Relaxed structures from a DFT study of the reaction Cl* + H* → HCl(g) (recombinative desorption) at the two atoms of one dimer (Si-Cl and Si-H) on otherwise H-covered Si(001)-2×1, with one P atom just under the site

They can include metastable forms and reference structures, such as a clean host or a free molecule. Learned potentials proposed many of the starting structures, and made any amorphous part.

A slab (ClH47PSi111, net moment 1 μB), relaxed in r2SCAN+rVV10 with the first 64 atoms held:
160
Lattice="15.3748 0 0 0 15.3748 0 0 0 25" pbc="T T F"
H 1.922 0.789 6
H 5.766 0.789 6
H 9.609 0.789 6
H 13.453 0.789 6
H 1.922 3.055 6
H 5.766 3.055 6
H 9.609 3.055 6
H 13.453 3.055 6
H 1.922 4.633 6
H 5.766 4.633 6
H 9.609 4.633 6
H 13.453 4.633 6
H 1.922 6.899 6
H 5.766 6.899 6
H 9.609 6.899 6
H 13.453 6.899 6
H 1.922 8.476 6
H 5.766 8.476 6
H 9.609 8.476 6
H 13.453 8.476 6
H 1.922 10.742 6
H 5.766 10.742 6
H 9.609 10.742 6
H 13.453 10.742 6
H 1.922 12.32 6
H 5.766 12.32 6
H 9.609 12.32 6
H 13.453 12.32 6
H 1.922 14.586 6
H 5.766 14.586 6
H 9.609 14.586 6
H 13.453 14.586 6
Si 1.922 1.922 6.968
Si 5.766 1.922 6.968
Si 9.609 1.922 6.968
Si 13.453 1.922 6.968
Si 1.922 5.766 6.968
Si 5.766 5.766 6.968
Si 9.609 5.766 6.968
Si 13.453 5.766 6.968
Si 1.922 9.609 6.968
Si 5.766 9.609 6.968
Si 9.609 9.609 6.968
Si 13.453 9.609 6.968
Si 1.922 13.453 6.968
Si 5.766 13.453 6.968
Si 9.609 13.453 6.968
Si 13.453 13.453 6.968
Si 0 1.922 8.327
Si 3.844 1.922 8.327
Si 7.687 1.922 8.327
Si 11.531 1.922 8.327
Si 0 5.766 8.327
Si 3.844 5.766 8.327
Si 7.687 5.766 8.327
Si 11.531 5.766 8.327
Si 0 9.609 8.327
Si 3.844 9.609 8.327
Si 7.687 9.609 8.327
Si 11.531 9.609 8.327
Si 0 13.453 8.327
Si 3.844 13.453 8.327
Si 7.687 13.453 8.327
Si 11.531 13.453 8.327
Si 3.872 -0.001 9.682
Si 7.654 -0.001 9.682
Si 11.562 -0.001 9.684
Si 15.336 0 9.685
Si 3.876 3.846 9.683
Si 7.66 3.842 9.674
Si 11.567 3.846 9.684
Si 15.347 3.845 9.685
Si 3.875 7.684 9.683
Si 7.658 7.689 9.673
Si 11.566 7.685 9.684
Si 15.345 7.687 9.685
Si 3.871 11.533 9.68
Si 7.655 11.533 9.682
Si 11.562 11.532 9.685
Si 15.337 11.531 9.686
Si 1.918 -0.001 10.955
Si 1.928 3.843 10.96
Si 9.604 3.817 10.953
Si 1.926 7.689 10.961
Si 9.602 7.71 10.952
Si 1.918 11.532 10.956
Si 9.607 11.546 10.957
Si 9.607 15.362 10.955
Si 13.448 -0.002 11.129
Si 5.778 3.826 11.112
Si 13.457 3.84 11.123
Si 5.779 7.704 11.112
Si 13.455 7.69 11.124
Si 5.76 11.545 11.112
Si 13.448 11.532 11.129
Si 5.763 15.365 11.115
Si 9.648 5.767 12.215
Si 1.919 1.919 12.27
Si 9.607 1.902 12.255
Si 1.958 5.766 12.274
Si 1.918 9.612 12.271
Si 9.61 9.623 12.253
Si 1.917 13.453 12.271
Si 9.604 13.454 12.273
Si 5.756 1.908 12.509
Si 13.446 1.924 12.53
Si 5.781 5.765 12.478
Si 13.471 5.764 12.511
Si 5.747 9.626 12.503
Si 13.447 9.608 12.53
Si 5.766 13.454 12.524
Si 13.443 13.453 12.531
P 7.843 5.764 13.633
Si 7.788 1.907 13.726
Si 7.778 9.639 13.714
Si 0.109 1.923 13.767
Si 3.734 1.915 13.759
Si 11.403 1.916 13.758
Si 0.133 5.766 13.764
Si 3.776 5.766 13.792
Si 11.43 5.763 13.751
Si 0.109 9.609 13.768
Si 3.732 9.617 13.761
Si 11.404 9.617 13.76
Si 0.104 13.453 13.765
Si 3.733 13.453 13.76
Si 7.794 13.456 13.765
Si 11.409 13.453 13.769
Si 8.4 7.684 14.804
Si 10.783 3.847 14.939
Si 8.391 3.86 14.851
Si 10.788 7.681 14.934
Si 0.717 -0.001 14.983
Si 8.4 0.009 14.971
Si 10.799 0.001 14.976
Si 0.734 3.843 14.983
Si 3.145 3.834 14.987
Si 0.735 7.688 14.982
Si 3.146 7.697 14.99
Si 0.717 11.532 14.984
Si 3.126 11.535 14.984
Si 8.396 11.528 14.972
Si 10.796 11.531 14.977
Si 3.125 15.372 14.982
H 7.745 4.078 16.175
H 0.185 0.002 16.378
H 3.664 0.001 16.374
H 7.847 0.023 16.358
H 11.34 0.013 16.368
H 3.677 3.826 16.381
H 0.205 3.852 16.379
H 11.25 3.875 16.356
H 0.204 7.679 16.378
H 3.675 7.706 16.385
H 11.22 7.654 16.363
H 0.184 11.529 16.379
H 3.665 11.531 16.376
H 7.84 11.503 16.357
H 11.335 11.519 16.37
Cl 7.471 7.425 16.65

A slab (H46PSi111, net moment 1 μB), relaxed in r2SCAN+rVV10 with the first 64 atoms held:
158
Lattice="15.3748 0 0 0 15.3748 0 0 0 25" pbc="T T F"
H 1.922 0.789 6
H 5.766 0.789 6
H 9.609 0.789 6
H 13.453 0.789 6
H 1.922 3.055 6
H 5.766 3.055 6
H 9.609 3.055 6
H 13.453 3.055 6
H 1.922 4.633 6
H 5.766 4.633 6
H 9.609 4.633 6
H 13.453 4.633 6
H 1.922 6.899 6
H 5.766 6.899 6
H 9.609 6.899 6
H 13.453 6.899 6
H 1.922 8.476 6
H 5.766 8.476 6
H 9.609 8.476 6
H 13.453 8.476 6
H 1.922 10.742 6
H 5.766 10.742 6
H 9.609 10.742 6
H 13.453 10.742 6
H 1.922 12.32 6
H 5.766 12.32 6
H 9.609 12.32 6
H 13.453 12.32 6
H 1.922 14.586 6
H 5.766 14.586 6
H 9.609 14.586 6
H 13.453 14.586 6
Si 1.922 1.922 6.968
Si 5.766 1.922 6.968
Si 9.609 1.922 6.968
Si 13.453 1.922 6.968
Si 1.922 5.766 6.968
Si 5.766 5.766 6.968
Si 9.609 5.766 6.968
Si 13.453 5.766 6.968
Si 1.922 9.609 6.968
Si 5.766 9.609 6.968
Si 9.609 9.609 6.968
Si 13.453 9.609 6.968
Si 1.922 13.453 6.968
Si 5.766 13.453 6.968
Si 9.609 13.453 6.968
Si 13.453 13.453 6.968
Si 0 1.922 8.327
Si 3.844 1.922 8.327
Si 7.687 1.922 8.327
Si 11.531 1.922 8.327
Si 0 5.766 8.327
Si 3.844 5.766 8.327
Si 7.687 5.766 8.327
Si 11.531 5.766 8.327
Si 0 9.609 8.327
Si 3.844 9.609 8.327
Si 7.687 9.609 8.327
Si 11.531 9.609 8.327
Si 0 13.453 8.327
Si 3.844 13.453 8.327
Si 7.687 13.453 8.327
Si 11.531 13.453 8.327
Si 3.872 -0.001 9.683
Si 7.654 -0.001 9.683
Si 11.565 0 9.685
Si 15.338 0 9.685
Si 3.873 3.847 9.683
Si 7.657 3.841 9.672
Si 11.572 3.845 9.683
Si 15.341 3.846 9.688
Si 3.876 7.684 9.686
Si 7.661 7.689 9.676
Si 11.57 7.686 9.688
Si 15.341 7.686 9.687
Si 3.875 11.531 9.686
Si 7.656 11.533 9.684
Si 11.564 11.532 9.686
Si 15.334 11.53 9.688
Si 9.606 3.829 10.943
Si 1.924 3.846 10.963
Si 1.925 7.689 10.962
Si 9.605 7.709 10.956
Si 1.917 11.53 10.957
Si 9.608 11.531 10.959
Si 1.918 15.373 10.958
Si 9.608 15.367 10.956
Si 13.45 0.001 11.132
Si 5.776 3.828 11.114
Si 13.453 3.854 11.136
Si 5.78 7.705 11.118
Si 13.457 7.693 11.135
Si 5.767 11.531 11.124
Si 13.446 11.521 11.139
Si 5.763 15.364 11.12
Si 9.668 5.765 12.234
Si 1.917 1.92 12.273
Si 9.611 1.915 12.264
Si 1.95 5.767 12.28
Si 1.915 9.611 12.277
Si 9.623 9.618 12.288
Si 1.918 13.451 12.274
Si 9.61 13.45 12.277
Si 5.752 1.911 12.517
Si 13.447 1.928 12.531
Si 5.791 5.765 12.495
Si 13.439 5.775 12.54
Si 5.768 9.614 12.533
Si 5.768 13.45 12.532
Si 13.445 13.452 12.531
Si 13.418 9.603 12.555
P 7.859 5.793 13.649
Si 7.783 1.934 13.739
Si 0.108 1.925 13.772
Si 3.729 1.917 13.765
Si 11.411 1.932 13.771
Si 0.12 5.771 13.767
Si 3.773 5.768 13.793
Si 11.406 5.869 13.807
Si 11.39 9.515 13.816
Si 0.098 9.605 13.768
Si 3.733 9.613 13.763
Si 7.797 9.587 13.766
Si 7.8 13.448 13.774
Si 11.417 13.44 13.776
Si 0.104 13.451 13.768
Si 3.732 13.451 13.765
Si 8.402 3.908 14.88
Si 10.811 3.893 14.944
Si 8.573 7.648 14.88
Si 8.405 0.017 14.988
Si 10.813 0.002 14.985
Si 0.728 3.849 14.986
Si 3.138 3.838 14.991
Si 0.729 7.689 14.991
Si 3.14 7.697 14.995
Si 0.714 11.527 14.986
Si 3.122 11.531 14.987
Si 8.419 11.514 14.995
Si 10.83 11.496 14.979
Si 0.715 15.373 14.986
Si 3.124 15.371 14.987
Si 10.939 7.671 15.279
H 7.766 4.105 16.214
H 0.184 0.001 16.381
H 3.663 0.002 16.379
H 7.863 0.028 16.379
H 11.339 0.014 16.382
H 0.202 3.85 16.383
H 3.672 3.827 16.385
H 11.236 3.876 16.375
H 0.203 7.68 16.387
H 3.678 7.703 16.387
H 0.183 11.531 16.381
H 3.661 11.531 16.379
H 7.875 11.525 16.385
H 11.343 11.53 16.381

A slab (H46PSi111, net moment 1 μB), relaxed in r2SCAN+rVV10 with the first 64 atoms held:
158
Lattice="15.3748 0 0 0 15.3748 0 0 0 25" pbc="T T F"
H 1.922 0.789 6
H 5.766 0.789 6
H 9.609 0.789 6
H 13.453 0.789 6
H 1.922 3.055 6
H 5.766 3.055 6
H 9.609 3.055 6
H 13.453 3.055 6
H 1.922 4.633 6
H 5.766 4.633 6
H 9.609 4.633 6
H 13.453 4.633 6
H 1.922 6.899 6
H 5.766 6.899 6
H 9.609 6.899 6
H 13.453 6.899 6
H 1.922 8.476 6
H 5.766 8.476 6
H 9.609 8.476 6
H 13.453 8.476 6
H 1.922 10.742 6
H 5.766 10.742 6
H 9.609 10.742 6
H 13.453 10.742 6
H 1.922 12.32 6
H 5.766 12.32 6
H 9.609 12.32 6
H 13.453 12.32 6
H 1.922 14.586 6
H 5.766 14.586 6
H 9.609 14.586 6
H 13.453 14.586 6
Si 1.922 1.922 6.968
Si 5.766 1.922 6.968
Si 9.609 1.922 6.968
Si 13.453 1.922 6.968
Si 1.922 5.766 6.968
Si 5.766 5.766 6.968
Si 9.609 5.766 6.968
Si 13.453 5.766 6.968
Si 1.922 9.609 6.968
Si 5.766 9.609 6.968
Si 9.609 9.609 6.968
Si 13.453 9.609 6.968
Si 1.922 13.453 6.968
Si 5.766 13.453 6.968
Si 9.609 13.453 6.968
Si 13.453 13.453 6.968
Si 0 1.922 8.327
Si 3.844 1.922 8.327
Si 7.687 1.922 8.327
Si 11.531 1.922 8.327
Si 0 5.766 8.327
Si 3.844 5.766 8.327
Si 7.687 5.766 8.327
Si 11.531 5.766 8.327
Si 0 9.609 8.327
Si 3.844 9.609 8.327
Si 7.687 9.609 8.327
Si 11.531 9.609 8.327
Si 0 13.453 8.327
Si 3.844 13.453 8.327
Si 7.687 13.453 8.327
Si 11.531 13.453 8.327
Si 7.652 -0.001 9.682
Si 11.562 0 9.685
Si 15.336 0.001 9.686
Si 3.874 3.846 9.683
Si 7.653 3.841 9.672
Si 11.566 3.846 9.684
Si 15.342 3.846 9.687
Si 3.881 7.684 9.687
Si 7.66 7.689 9.679
Si 11.567 7.685 9.686
Si 15.346 7.686 9.687
Si 3.879 11.53 9.687
Si 7.655 11.533 9.684
Si 11.563 11.533 9.686
Si 15.338 11.531 9.687
Si 3.87 15.373 9.682
Si 9.601 3.834 10.947
Si 1.924 3.845 10.963
Si 1.929 7.688 10.962
Si 9.609 7.712 10.958
Si 1.921 11.53 10.957
Si 9.608 11.532 10.957
Si 1.917 15.373 10.958
Si 9.605 15.367 10.956
Si 13.447 0.003 11.134
Si 5.773 3.83 11.116
Si 13.452 3.848 11.131
Si 5.779 7.706 11.126
Si 13.456 7.693 11.128
Si 5.769 11.523 11.129
Si 13.449 11.529 11.132
Si 5.76 15.362 11.118
Si 9.623 5.771 12.243
Si 1.914 1.92 12.273
Si 9.602 1.917 12.264
Si 1.955 5.767 12.28
Si 1.926 9.61 12.277
Si 9.595 9.621 12.286
Si 1.918 13.451 12.274
Si 9.603 13.45 12.276
Si 5.747 1.909 12.511
Si 13.443 1.93 12.536
Si 5.801 5.762 12.501
Si 13.453 5.774 12.529
Si 5.793 9.612 12.548
Si 13.442 9.607 12.54
Si 5.766 13.446 12.528
Si 13.444 13.453 12.534
Si 7.773 1.929 13.738
P 7.841 5.83 13.679
Si 0.106 1.925 13.773
Si 3.727 1.917 13.764
Si 11.401 1.933 13.772
Si 0.126 5.77 13.768
Si 3.778 5.768 13.792
Si 11.41 5.805 13.776
Si 7.816 9.501 13.799
Si 0.11 9.606 13.768
Si 3.746 9.611 13.763
Si 11.407 9.601 13.778
Si 3.732 13.449 13.764
Si 7.793 13.432 13.775
Si 0.105 13.451 13.768
Si 11.41 13.451 13.774
Si 8.359 3.919 14.869
Si 10.619 7.694 14.906
Si 8.392 0.008 14.985
Si 10.8 0.006 14.987
Si 0.73 3.847 14.987
Si 3.14 3.839 14.99
Si 10.768 3.876 14.957
Si 0.734 7.689 14.989
Si 3.145 7.696 14.995
Si 0.719 11.529 14.987
Si 3.128 11.528 14.986
Si 8.389 11.479 14.984
Si 10.798 11.526 14.99
Si 0.715 15.373 14.987
Si 3.124 15.37 14.985
Si 8.21 7.599 15.234
H 7.738 4.101 16.211
H 0.183 0 16.382
H 3.662 0.002 16.378
H 7.854 0.023 16.378
H 11.329 0.016 16.383
H 3.672 3.825 16.385
H 0.201 3.851 16.383
H 11.211 3.876 16.381
H 0.201 7.682 16.384
H 3.675 7.701 16.39
H 0.185 11.528 16.381
H 3.663 11.533 16.379
H 7.868 11.518 16.384
H 11.335 11.535 16.383
